Relaxed crystal structures

RaBaHf2O6 (Fm-3m), relaxed in r2SCAN:
{"group": "Fm-3m", "cell": {"a": 8.396}, "sites": [["Ba", "4a", 0, 0, 0], ["Ra", "4b", 0.5, 0.5, 0.5], ["Hf", "8c", 0.25, 0.25, 0.25], ["O", "24d", 0, 0.25, 0.25]]}

BaYb3O4 (Pm-3m), relaxed in r2SCAN:
{"group": "Pm-3m", "cell": {"a": 5.02}, "sites": [["Ba", "1a", 0, 0, 0], ["Yb", "3c", 0, 0.5, 0.5], ["O", "1b", 0.5, 0.5, 0.5], ["O", "3d", 0.5, 0, 0]]}

BaCa3O4 (Pm-3m), relaxed in r2SCAN:
{"group": "Pm-3m", "cell": {"a": 5.048}, "sites": [["Ba", "1a", 0, 0, 0], ["Ca", "3c", 0, 0.5, 0.5], ["O", "1b", 0.5, 0.5, 0.5], ["O", "3d", 0.5, 0, 0]]}

RaBaHf2O6 (P4/mmm), relaxed in r2SCAN:
{"group": "P4/mmm", "cell": {"a": 4.197, "c": 8.396}, "sites": [["Ba", "1a", 0, 0, 0], ["Ra", "1b", 0, 0, 0.5], ["Hf", "2h", 0.5, 0.5, 0.2477], ["O", "1c", 0.5, 0.5, 0], ["O", "1d", 0.5, 0.5, 0.5], ["O", "4i", 0, 0.5, 0.2461]]}

RaBaHf2O6 (P63/mmc), relaxed in r2SCAN:
{"group": "P6_3/mmc", "cell": {"a": 6.024, "c": 10.102}, "sites": [["Ba", "2a", 0, 0, 0], ["Ra", "2c", "1/3", "2/3", 0.25], ["Hf", "4f", "1/3", "2/3", 0.6098], ["O", "6g", 0.5, 0, 0], ["O", "6h", 0.8164, 0.6328, 0.25]]}
